Relaxed structures: R-3m KErS2(0001) on R-3m TlErS2(0001)

2 cells of KErS2(0001) on 2 of TlErS2(0001), with [11-20] along [11-20]; the film is strained by −0.9% and −0.9% in the plane and +0.7% along its normal. The learned potential PET-MAD placed the film on the substrate, for up to three pairs of terminations. DFT then relaxed up to 6 Å on each side of the interface, with the rest of the substrate held and the rest of the film rigid, and the same atoms of each slab alone.

The interface (12 Er, 6 K, 24 S and 6 Tl atoms), relaxed in r2SCAN+rVV10:
48
Lattice="-1.9727 3.4168 0 -5.9181 -3.4168 0 0 0 57.6" pbc="T T F"
Tl -4.038 -0.051 6.863
S -2.01 -1.156 8.726
S -5.894 -1.118 8.791
Er -1.96 1.149 10.232
Er -3.962 -2.284 10.308
S -3.915 0.024 11.798
S -0.033 -0.014 11.778
Tl -5.918 -1.139 14.029
Tl -1.973 -1.139 14.029
S -3.945 -2.278 16.286
S -1.973 1.139 16.286
Er -3.945 0 17.764
Er 0 0 17.764
S -5.918 -1.139 19.242
S -1.973 -1.139 19.242
Tl -3.945 -2.278 21.499
Tl -1.973 1.139 21.499
S -3.949 0.002 23.769
S -0.01 -0.002 23.76
Er -5.924 -1.138 25.232
Er -1.98 -1.139 25.255
S -3.959 -2.281 26.72
S -1.974 1.143 26.732
Tl -3.956 0.001 28.948
K -0.012 0.001 28.948
S -5.938 -1.141 31.167
S -1.981 -1.134 31.179
Er -3.959 -2.276 32.642
Er -1.987 1.14 32.663
S -3.962 0 34.133
S -0.011 0.004 34.141
K -5.933 -1.137 36.308
K -1.988 -1.137 36.308
S -3.961 -2.277 38.485
S -1.988 1.14 38.485
Er -3.96 0.002 39.968
Er -0.015 0.003 39.968
S -5.933 -1.136 41.452
S -1.987 -1.136 41.452
K -3.96 -2.276 43.626
K -1.988 1.141 43.626
S -3.95 0.009 45.77
S -0.029 -0.005 45.773
Er -5.92 -1.13 47.278
Er -2.004 -1.149 47.309
S -3.959 -2.273 48.794
S -1.987 1.142 48.819
K -5.912 -3.406 50.688

The strained slab of R-3m KErS2(0001) alone (6 Er, 6 K and 12 S atoms), relaxed in r2SCAN+rVV10:
24
Lattice="-1.9727 3.4168 0 -5.9181 -3.4168 0 0 0 34.56" pbc="T T F"
K -0.037 -0.006 6.636
S -5.937 -1.134 8.471
S -2 -1.139 8.487
Er -3.949 -2.264 9.952
Er -2.014 1.131 9.974
S -3.978 -0.003 11.448
S -0.013 0.009 11.442
K -5.942 -1.137 13.621
K -1.996 -1.137 13.621
S -3.97 -2.276 15.797
S -1.997 1.14 15.797
Er -3.969 0.003 17.281
Er -0.023 0.003 17.281
S -5.941 -1.136 18.764
S -1.996 -1.136 18.764
K -3.969 -2.276 20.939
K -1.996 1.141 20.939
S -3.958 0.009 23.083
S -0.037 -0.005 23.086
Er -5.929 -1.13 24.59
Er -2.013 -1.148 24.622
S -3.968 -2.273 26.107
S -1.996 1.142 26.132
K -5.92 -3.406 28.001
